Relaxed structures from a DFT study of interstitial H at the P core of the 90° Shockley partial in InP (F-43m)

They can include metastable forms and reference structures, such as a clean host or a free molecule. Learned potentials proposed many of the starting structures, and made any amorphous part.

The defect in the perfect supercell (HIn288P288, charge -1), relaxed in r2SCAN:
577
Lattice="21.7031 -20.4618 0 21.7031 20.4618 0 0 0 16.707" pbc="T T T"
P 21.706 -17.907 0.001
In 24.116 -17.056 0
P 16.884 -14.493 0
P 24.116 -14.498 0
In 19.293 -13.643 -0.001
In 26.527 -13.645 0
P 12.057 -11.097 0
P 19.294 -11.086 0
P 26.525 -11.09 0
In 14.467 -10.241 -0.001
In 21.705 -10.233 -0.001
In 28.936 -10.234 -0.001
P 14.469 -7.682 0
P 21.706 -7.676 -0.001
In 9.646 -6.829 0
In 16.881 -6.828 -0.001
In 31.345 -6.836 0.011
P 9.646 -4.271 0
P 16.881 -4.269 -0.001
P 31.334 -4.297 0.043
P 38.589 -4.265 0.009
In 4.823 -3.416 0
In 12.058 -3.418 0
P 4.825 -0.858 0
P 12.057 -0.86 0
P 19.289 -0.858 -0.001
P 26.501 -0.862 0.011
P 40.999 -0.855 0
In 0.001 -0.004 0
In 7.236 -0.006 0
In 14.468 -0.006 -0.001
In 28.898 0.022 0.017
In 36.202 0.015 0.019
P 7.236 2.552 0
P 14.469 2.551 -0.001
P 21.702 2.553 0
P 28.938 2.575 0.01
In 9.647 3.406 0
In 16.881 3.405 -0.001
In 24.117 3.403 0.001
P 9.647 5.962 0
P 16.88 5.962 0.001
P 24.114 5.963 0.002
In 12.058 6.817 -0.001
In 19.291 6.817 0.001
In 26.527 6.815 -0.001
P 12.058 9.372 -0.001
P 19.291 9.374 0.002
P 26.525 9.374 0.001
In 14.47 10.227 0.005
In 21.702 10.227 0.002
In 28.939 10.22 0
P 14.469 12.779 0.008
P 21.703 12.785 0.002
P 28.938 12.78 0
In 16.876 13.641 0.002
In 24.113 13.637 0.002
P 24.115 16.195 0.001
In 19.292 17.049 0.006
P 33.813 -0.822 0.088
P 34.942 -4.253 2.049
In 20.498 -17.055 2.089
P 20.5 -14.497 2.088
P 27.734 -14.499 2.088
In 15.671 -13.648 2.088
In 22.91 -13.644 2.089
P 15.675 -11.088 2.089
P 22.91 -11.087 2.088
P 30.145 -11.088 2.087
In 18.086 -10.236 2.088
In 25.322 -10.231 2.088
P 10.852 -7.682 2.088
P 18.087 -7.678 2.088
P 25.322 -7.675 2.086
P 32.562 -7.686 2.093
In 13.263 -6.829 2.088
In 20.5 -6.824 2.087
In 27.737 -6.819 2.085
In 34.966 -6.8 2.089
P 6.03 -4.269 2.089
P 13.263 -4.27 2.088
P 20.501 -4.267 2.086
P 27.723 -4.263 2.089
In 8.441 -3.417 2.088
In 15.675 -3.417 2.087
In 22.916 -3.416 2.08
In 30.136 -3.415 2.102
In 37.352 -3.42 2.088
P 1.21 -0.856 2.089
P 8.442 -0.859 2.088
P 15.673 -0.859 2.087
P 22.896 -0.858 2.09
P 30.141 -0.852 2.083
P 37.4 -0.86 2.1
In 3.62 -0.005 2.089
In 10.852 -0.006 2.088
In 18.085 -0.005 2.087
In 25.307 -0.006 2.093
In 32.555 0.015 2.119
In 39.801 -0.006 2.096
P 3.62 2.553 2.089
P 10.853 2.552 2.088
P 18.085 2.553 2.088
P 25.32 2.554 2.091
P 32.548 2.569 2.089
P 39.792 2.554 2.087
In 6.031 3.406 2.089
In 13.264 3.406 2.088
In 20.498 3.406 2.088
In 27.733 3.415 2.091
In 34.965 3.399 2.085
P 13.264 5.962 2.088
P 20.497 5.964 2.09
P 27.729 5.972 2.092
P 34.965 5.962 2.088
In 8.442 6.818 2.088
In 15.675 6.816 2.09
In 22.909 6.816 2.09
In 30.15 6.8 2.078
P 15.676 9.371 2.092
P 22.908 9.375 2.09
P 30.145 9.364 2.086
In 10.857 10.225 2.091
In 18.086 10.229 2.091
In 25.32 10.227 2.089
In 32.555 10.22 2.087
P 18.086 12.785 2.091
P 25.32 12.785 2.09
In 20.496 13.637 2.091
In 27.732 13.635 2.088
P 20.501 16.195 2.092
In 22.91 17.048 2.091
P 21.707 -17.908 4.177
In 24.117 -17.055 4.177
P 16.881 -14.499 4.177
P 24.117 -14.497 4.177
In 19.291 -13.647 4.177
In 26.529 -13.642 4.177
P 12.058 -11.089 4.178
P 19.292 -11.088 4.177
P 26.529 -11.086 4.176
In 14.469 -10.237 4.177
In 21.704 -10.234 4.177
In 28.942 -10.23 4.175
P 14.469 -7.678 4.177
P 21.704 -7.677 4.176
P 28.94 -7.674 4.176
In 9.647 -6.828 4.176
In 16.881 -6.826 4.176
In 24.118 -6.823 4.175
In 31.353 -6.82 4.174
P 9.647 -4.269 4.177
P 16.88 -4.268 4.176
P 24.111 -4.266 4.176
P 31.354 -4.264 4.183
P 38.58 -4.266 4.174
In 4.825 -3.416 4.178
In 12.059 -3.416 4.176
In 19.293 -3.416 4.173
In 26.524 -3.412 4.176
In 33.773 -3.421 4.161
P 4.828 -0.858 4.176
P 12.057 -0.859 4.176
P 19.286 -0.858 4.177
P 26.524 -0.854 4.176
P 33.764 -0.861 4.19
P 41.007 -0.858 4.183
In 0.007 -0.004 4.18
In 7.238 -0.005 4.177
In 14.469 -0.005 4.175
In 21.698 -0.004 4.178
In 28.941 -0.005 4.171
In 36.174 -0.007 4.176
P 7.237 2.553 4.177
P 14.47 2.552 4.176
P 21.702 2.554 4.177
P 28.935 2.556 4.178
P 36.173 2.553 4.177
In 9.648 3.407 4.177
In 16.881 3.407 4.177
In 24.115 3.407 4.177
In 31.347 3.411 4.176
In 38.583 3.403 4.176
P 9.648 5.964 4.177
P 16.881 5.963 4.179
P 24.114 5.966 4.179
P 31.346 5.969 4.179
In 12.06 6.816 4.178
In 19.293 6.818 4.178
In 26.525 6.82 4.179
In 33.761 6.812 4.176
P 12.061 9.371 4.18
P 19.292 9.375 4.18
P 26.525 9.378 4.179
In 14.47 10.233 4.178
In 21.703 10.228 4.179
In 28.94 10.222 4.173
P 14.468 12.788 4.176
P 21.704 12.785 4.179
P 28.939 12.782 4.176
In 16.878 13.641 4.179
In 24.114 13.638 4.178
P 24.117 16.195 4.179
In 19.287 17.046 4.178
In 20.498 -17.056 6.266
P 20.499 -14.498 6.265
P 27.735 -14.496 6.265
In 15.673 -13.649 6.265
In 22.91 -13.644 6.265
P 15.675 -11.089 6.266
P 22.911 -11.086 6.265
P 30.146 -11.085 6.265
In 18.086 -10.236 6.265
In 25.324 -10.231 6.265
P 10.852 -7.678 6.266
P 18.086 -7.678 6.265
P 25.323 -7.674 6.264
P 32.558 -7.674 6.265
In 13.264 -6.826 6.265
In 20.499 -6.825 6.264
In 27.737 -6.818 6.264
In 34.971 -6.818 6.267
P 6.032 -4.27 6.266
P 13.264 -4.268 6.265
P 20.494 -4.267 6.264
P 27.733 -4.261 6.264
P 34.964 -4.263 6.269
In 8.443 -3.416 6.266
In 15.676 -3.416 6.265
In 22.906 -3.413 6.263
In 30.15 -3.411 6.265
In 37.376 -3.417 6.266
P 1.216 -0.857 6.266
P 8.443 -0.858 6.266
P 15.672 -0.858 6.265
P 22.907 -0.855 6.263
P 30.14 -0.852 6.265
P 37.382 -0.858 6.266
In 3.624 -0.004 6.266
In 10.853 -0.005 6.265
In 18.082 -0.005 6.264
In 25.322 -0.003 6.264
In 32.557 -0.008 6.265
In 39.79 -0.006 6.266
P 3.622 2.554 6.265
P 10.854 2.553 6.265
P 18.086 2.553 6.265
P 25.318 2.556 6.266
P 32.55 2.554 6.265
P 39.791 2.553 6.266
In 6.032 3.408 6.265
In 13.266 3.405 6.265
In 20.498 3.407 6.265
In 27.732 3.405 6.265
In 34.963 3.4 6.265
P 13.267 5.961 6.266
P 20.497 5.965 6.267
P 27.73 5.966 6.266
P 34.965 5.962 6.266
In 8.443 6.82 6.265
In 15.676 6.821 6.266
In 22.91 6.818 6.268
In 30.14 6.821 6.265
P 15.675 9.377 6.268
P 22.91 9.376 6.268
P 30.142 9.379 6.266
In 10.855 10.233 6.265
In 18.086 10.23 6.268
In 25.321 10.23 6.267
In 32.556 10.225 6.266
P 18.086 12.786 6.268
P 25.321 12.787 6.267
In 20.496 13.638 6.268
In 27.734 13.633 6.266
P 20.497 16.195 6.267
In 22.907 17.047 6.267
P 24.111 -4.266 8.35
P 31.357 -4.262 8.346
P 33.764 -0.86 8.34
P 41.008 -0.857 8.349
In 21.698 -0.004 8.349
P 21.708 -17.907 8.354
In 24.118 -17.054 8.354
P 16.881 -14.499 8.354
P 24.118 -14.496 8.354
In 19.291 -13.646 8.354
In 26.529 -13.642 8.354
P 12.058 -11.088 8.354
P 19.293 -11.088 8.354
P 26.529 -11.085 8.353
In 14.469 -10.237 8.354
In 21.704 -10.234 8.354
In 28.941 -10.229 8.354
P 14.47 -7.678 8.354
P 21.704 -7.677 8.353
P 28.941 -7.673 8.352
In 9.647 -6.827 8.355
In 16.881 -6.826 8.354
In 24.117 -6.823 8.353
In 31.355 -6.818 8.355
P 9.648 -4.269 8.355
P 16.881 -4.268 8.354
P 38.579 -4.264 8.36
In 4.826 -3.416 8.354
In 12.059 -3.416 8.354
In 19.294 -3.415 8.354
In 26.523 -3.412 8.352
In 33.778 -3.421 8.381
P 4.828 -0.858 8.355
P 12.058 -0.858 8.354
P 19.287 -0.857 8.351
P 26.523 -0.854 8.352
In 0.009 -0.003 8.352
In 7.238 -0.004 8.354
In 14.469 -0.004 8.354
In 28.94 -0.004 8.358
In 36.174 -0.007 8.356
P 7.238 2.554 8.353
P 14.47 2.553 8.354
P 21.702 2.554 8.353
P 28.936 2.557 8.352
P 36.172 2.553 8.354
In 9.649 3.408 8.353
In 16.882 3.407 8.353
In 24.116 3.407 8.356
In 31.347 3.414 8.353
In 38.582 3.403 8.355
P 9.649 5.964 8.354
P 16.882 5.964 8.354
P 24.114 5.966 8.356
P 31.347 5.972 8.352
In 12.061 6.817 8.353
In 19.293 6.818 8.356
In 26.526 6.82 8.354
In 33.761 6.814 8.355
P 12.061 9.372 8.351
P 19.293 9.375 8.356
P 26.526 9.378 8.355
In 14.469 10.236 8.356
In 21.704 10.228 8.356
In 28.94 10.222 8.36
P 14.467 12.791 8.36
P 21.704 12.785 8.356
P 28.939 12.782 8.356
In 16.877 13.642 8.355
In 24.115 13.638 8.356
P 24.118 16.196 8.354
In 19.287 17.047 8.356
In 20.498 -17.055 10.442
P 20.499 -14.497 10.442
P 27.734 -14.498 10.442
In 15.672 -13.648 10.442
In 22.91 -13.644 10.442
P 15.675 -11.088 10.442
P 22.911 -11.086 10.442
P 30.146 -11.086 10.443
In 18.086 -10.236 10.442
In 25.322 -10.23 10.442
P 10.852 -7.682 10.443
P 18.087 -7.677 10.442
P 25.323 -7.674 10.441
P 32.565 -7.684 10.436
In 13.263 -6.828 10.443
In 20.5 -6.824 10.442
In 27.738 -6.818 10.443
In 34.967 -6.792 10.447
P 6.03 -4.268 10.443
P 13.264 -4.269 10.442
P 20.501 -4.267 10.442
P 27.723 -4.261 10.439
In 8.441 -3.416 10.443
In 15.675 -3.416 10.442
In 22.917 -3.415 10.445
In 30.137 -3.414 10.425
In 37.348 -3.422 10.446
P 1.211 -0.856 10.443
P 8.443 -0.858 10.443
P 15.674 -0.858 10.442
P 22.897 -0.857 10.436
P 30.144 -0.851 10.445
P 37.402 -0.86 10.43
In 3.621 -0.004 10.442
In 10.853 -0.004 10.442
In 18.086 -0.005 10.442
In 25.308 -0.006 10.435
In 32.556 0.02 10.409
In 39.803 -0.006 10.436
P 3.621 2.554 10.442
P 10.854 2.553 10.442
P 18.086 2.553 10.442
P 25.321 2.554 10.441
P 32.546 2.574 10.44
P 39.792 2.554 10.444
In 6.032 3.408 10.442
In 13.265 3.408 10.442
In 20.499 3.406 10.442
In 27.734 3.415 10.44
In 34.964 3.401 10.445
P 13.265 5.964 10.442
P 20.498 5.964 10.444
P 27.73 5.972 10.441
P 34.965 5.963 10.444
In 8.442 6.82 10.442
In 15.676 6.818 10.442
In 22.91 6.817 10.445
P 15.677 9.373 10.441
P 22.909 9.375 10.445
P 30.145 9.364 10.447
In 10.857 10.227 10.439
In 18.086 10.231 10.444
In 25.321 10.227 10.445
In 32.555 10.22 10.445
P 18.085 12.787 10.444
P 25.321 12.785 10.444
In 20.496 13.638 10.444
In 27.733 13.635 10.444
P 20.503 16.196 10.441
In 22.911 17.048 10.442
P 34.936 -4.245 10.501
In 30.15 6.801 10.455
P 33.818 -0.807 12.44
P 21.706 -17.908 12.53
In 24.116 -17.056 12.53
P 16.884 -14.491 12.531
P 24.116 -14.499 12.53
In 19.294 -13.642 12.531
In 26.526 -13.645 12.53
P 12.057 -11.097 12.532
P 19.294 -11.085 12.531
P 26.525 -11.09 12.53
In 14.467 -10.242 12.532
In 21.706 -10.232 12.531
In 28.936 -10.234 12.532
P 14.469 -7.682 12.531
P 21.707 -7.675 12.53
P 28.931 -7.683 12.532
In 9.646 -6.829 12.531
In 16.88 -6.828 12.53
In 24.121 -6.819 12.532
In 31.345 -6.837 12.517
P 9.647 -4.27 12.531
P 16.881 -4.269 12.53
P 24.128 -4.263 12.531
P 31.331 -4.298 12.482
P 38.59 -4.264 12.525
In 4.824 -3.416 12.531
In 12.058 -3.417 12.53
In 19.294 -3.416 12.53
P 4.826 -0.858 12.531
P 12.058 -0.859 12.53
P 19.289 -0.858 12.53
P 26.501 -0.861 12.518
P 41.001 -0.855 12.531
In 0.002 -0.004 12.532
In 7.236 -0.005 12.531
In 14.469 -0.005 12.53
In 21.702 -0.005 12.53
In 28.899 0.022 12.511
In 36.208 0.021 12.509
P 7.237 2.553 12.53
P 14.47 2.552 12.53
P 21.703 2.553 12.53
P 28.939 2.575 12.523
P 36.179 2.574 12.536
In 9.648 3.407 12.53
In 16.881 3.407 12.53
In 24.118 3.404 12.531
In 38.585 3.414 12.533
P 31.353 5.933 12.539
P 9.648 5.964 12.53
P 16.881 5.964 12.531
P 24.115 5.963 12.532
In 12.059 6.82 12.531
In 19.292 6.818 12.532
In 26.528 6.815 12.534
In 33.756 6.803 12.538
P 12.058 9.374 12.532
P 19.291 9.375 12.533
P 26.526 9.374 12.533
In 14.47 10.229 12.528
In 21.702 10.228 12.533
In 28.94 10.221 12.533
P 14.47 12.781 12.527
P 21.702 12.786 12.533
P 28.938 12.781 12.532
In 16.876 13.642 12.533
In 24.113 13.637 12.532
P 24.116 16.195 12.532
In 19.293 17.048 12.528
In 26.554 -3.423 12.56
In 33.697 -3.344 12.643
In 31.383 3.359 12.589
In 20.499 -17.055 14.619
P 20.501 -14.496 14.619
P 27.734 -14.498 14.618
In 15.661 -13.662 14.619
In 22.911 -13.643 14.618
P 15.671 -11.098 14.619
P 22.913 -11.085 14.618
P 30.145 -11.088 14.619
In 18.081 -10.24 14.619
In 25.325 -10.227 14.618
In 32.556 -10.224 14.619
P 10.852 -7.682 14.619
P 18.086 -7.681 14.618
P 25.331 -7.671 14.617
P 32.555 -7.671 14.618
In 13.263 -6.829 14.619
In 20.498 -6.826 14.618
In 27.74 -6.786 14.617
In 34.975 -6.828 14.621
P 6.03 -4.27 14.62
P 13.263 -4.27 14.618
P 20.5 -4.268 14.618
P 35.007 -4.288 14.625
P 27.818 -4.24 14.619
In 8.441 -3.417 14.619
In 15.675 -3.417 14.618
In 22.915 -3.417 14.616
In 37.393 -3.414 14.62
In 30.31 -3.337 14.616
H 32.524 -2.457 14.605
P 1.21 -0.857 14.62
P 8.441 -0.859 14.619
P 15.673 -0.859 14.618
P 22.905 -0.858 14.617
P 37.378 -0.852 14.618
P 30.028 -0.802 14.618
In 32.55 -0.396 14.618
In 3.619 -0.005 14.619
In 10.852 -0.006 14.618
In 18.085 -0.006 14.618
In 25.322 -0.007 14.618
In 39.785 -0.006 14.619
P 32.556 2.365 14.62
P 3.62 2.553 14.619
P 10.853 2.552 14.618
P 18.086 2.552 14.618
P 25.319 2.552 14.62
P 39.794 2.555 14.619
In 6.031 3.407 14.619
In 13.264 3.405 14.618
In 20.499 3.405 14.619
In 27.735 3.401 14.62
In 34.9 3.359 14.619
P 34.958 5.933 14.62
P 13.264 5.962 14.619
P 20.497 5.964 14.62
P 27.732 5.963 14.62
In 8.443 6.819 14.618
In 15.675 6.818 14.619
In 22.91 6.815 14.621
In 30.151 6.803 14.62
P 15.673 9.373 14.62
P 22.908 9.374 14.621
P 30.144 9.365 14.62
In 18.083 10.229 14.621
In 25.32 10.226 14.62
In 32.555 10.22 14.62
P 18.084 12.785 14.621
P 25.32 12.785 14.62
In 20.494 13.639 14.621
In 27.732 13.634 14.62
P 20.497 16.197 14.621
In 22.907 17.047 14.62
In 33.708 -3.362 16.623
In 31.382 3.36 16.649
P 28.932 -7.683 16.702
In 24.12 -6.82 16.702
P 24.128 -4.264 16.702
In 19.294 -3.417 16.705
In 26.553 -3.423 16.677
In 21.702 -0.006 16.704
P 36.178 2.569 16.701
In 38.584 3.411 16.705
P 31.352 5.933 16.701
In 33.756 6.803 16.701
